Relaxed structures: Pbam Ti9Se2(010) on P6/mmm YB2(10-11)

2 cells of Ti9Se2(010) on 3 of YB2(10-11), with [001] along [1-10-1]; the film is strained by +2.1% and −1.5% in the plane and +0.0% along its normal. The learned potential PET-MAD placed the film on the substrate, for up to three pairs of terminations. DFT then relaxed up to 6 Å on each side of the interface, with the rest of the substrate held and the rest of the film rigid, and the same atoms of each slab alone.

The interface (36 B, 8 Se, 36 Ti and 18 Y atoms), relaxed in r2SCAN+rVV10:
98
Lattice="-4.9437 -4.8007 0 4.9437 -4.8007 0 0 0 40.96" pbc="T T F"
B 0.003 -6.433 6.803
Y -3.295 -3.763 6.763
Y 0.001 -3.763 6.763
Y 3.296 -3.763 6.763
B -1.645 -1.632 6.803
B 1.65 -1.632 6.803
B -1.647 -5.883 7.269
B 1.649 -5.883 7.269
B 0.001 -1.083 7.269
B 0 -9.447 8.81
B -1.648 -4.646 8.81
B 1.648 -4.646 8.81
Y 0 -6.807 9.248
Y -1.648 -2.006 9.248
Y 1.648 -2.006 9.248
B -3.297 -4.107 9.535
B -0.001 -4.107 9.535
B 3.295 -4.107 9.535
B -1.647 -7.781 11.116
B 1.649 -7.781 11.116
B 0.001 -2.981 11.116
Y -1.648 -5.091 11.488
Y 1.648 -5.091 11.488
Y 0 -0.29 11.488
B 0 -7.208 11.871
B -1.648 -2.408 11.871
B 1.648 -2.408 11.871
B -3.296 -6.077 13.401
B 0 -6.077 13.401
B 3.296 -6.077 13.401
Y -3.296 -3.394 13.783
Y 0 -3.394 13.783
Y 3.296 -3.394 13.783
B -1.656 -5.517 14.161
B 1.657 -5.52 14.164
B 0.001 -0.721 14.171
B 0.002 -9.182 15.702
B -1.654 -4.384 15.687
B 1.653 -4.39 15.7
Y 0.011 -6.476 16.034
Y -1.643 -1.685 16.121
Y 1.641 -1.706 16.06
B -3.313 -3.837 16.456
B 0.002 -3.841 16.456
B 3.311 -3.832 16.459
B -1.633 -7.487 17.887
B 1.624 -7.497 18.04
B 0.025 -2.735 17.975
Y -1.668 -4.781 18.334
Y 1.66 -4.803 18.449
B -0.013 -7.024 18.491
Y 0.002 -0.004 18.525
B 1.61 -2.096 18.593
B -1.656 -2.221 18.788
Ti -0.133 -3.007 20.352
Se -0.176 -5.851 20.487
Ti 1.859 -7.678 20.632
Ti -3.068 -5.749 20.866
Se 2.385 -3.548 20.873
Ti 4.095 -5.516 21.491
Ti -0.812 -7.48 22.417
Ti 1.407 -5.273 22.461
Ti -1.245 -4.586 22.685
Ti 0.985 -2.371 22.984
Ti -3.882 -4.446 23.419
Ti -1.799 -2.246 23.528
Ti 3.343 -4.486 24.403
Ti 0.724 -6.886 24.628
Ti -2.043 -6.443 24.779
Ti 0.427 -4.11 24.85
Ti -2.279 -3.852 25.763
Ti 0.193 -1.451 25.763
Se -0.385 -5.71 26.64
Se 2.087 -3.31 26.64
Ti -0.157 -8.342 26.84
Ti 2.315 -5.942 26.84
Ti -2.632 -5.941 28.08
Ti -0.16 -3.541 28.08
Se -2.856 -3.309 28.279
Se -0.385 -0.909 28.279
Ti 0.197 -6.248 29.156
Ti 2.668 -3.848 29.156
Ti 0.425 -8.884 30.064
Ti 2.897 -6.483 30.064
Ti -1.677 -4.459 30.408
Ti 0.795 -2.059 30.408
Ti -1.552 -6.96 31.378
Ti 0.92 -4.559 31.378
Ti 1.078 -7.114 32.065
Ti 3.55 -4.714 32.065
Ti -3.482 -5.11 32.456
Ti -1.011 -2.71 32.456
Ti -0.76 -5.321 33.411
Ti 1.712 -2.921 33.411
Ti -0.425 -8.044 34.094
Ti 2.047 -5.644 34.094
Se -2.713 -3.453 34.266
Se -0.242 -1.053 34.266

The strained slab of Pbam Ti9Se2(010) alone (8 Se and 36 Ti atoms), relaxed in r2SCAN+rVV10:
44
Lattice="-4.9437 -4.8007 0 4.9437 -4.8007 0 0 0 26.88" pbc="T T F"
Se -0.24 -5.864 6.575
Se 2.232 -3.464 6.575
Ti -2.874 -5.674 6.832
Ti -0.403 -3.273 6.832
Ti 1.734 -7.753 7.409
Ti 4.207 -5.352 7.409
Ti -0.984 -7.539 8.43
Ti 1.488 -5.139 8.43
Ti -1.442 -4.672 8.875
Ti 1.03 -2.272 8.875
Ti -4.082 -4.517 9.477
Ti -1.61 -2.116 9.476
Ti 0.827 -6.896 10.464
Ti 3.298 -4.496 10.464
Ti -2.043 -6.497 10.807
Ti 0.429 -4.096 10.807
Ti -2.258 -3.877 11.744
Ti 0.214 -1.477 11.744
Se -0.364 -5.735 12.621
Se 2.108 -3.335 12.621
Ti -0.136 -8.367 12.82
Ti 2.336 -5.967 12.82
Ti -2.611 -5.967 14.06
Ti -0.139 -3.567 14.06
Se -2.836 -3.334 14.26
Se -0.364 -0.934 14.26
Ti 0.217 -6.274 15.137
Ti 2.689 -3.873 15.137
Ti 0.445 -8.909 16.045
Ti 2.917 -6.509 16.045
Ti -1.656 -4.485 16.388
Ti 0.816 -2.084 16.388
Ti -1.531 -6.985 17.358
Ti 0.94 -4.585 17.358
Ti 1.099 -7.14 18.046
Ti 3.57 -4.74 18.046
Ti -3.462 -5.136 18.436
Ti -0.99 -2.735 18.436
Ti -0.74 -5.347 19.391
Ti 1.732 -2.946 19.391
Ti -0.404 -8.069 20.074
Ti 2.068 -5.669 20.074
Se -2.693 -3.479 20.247
Se -0.221 -1.078 20.247
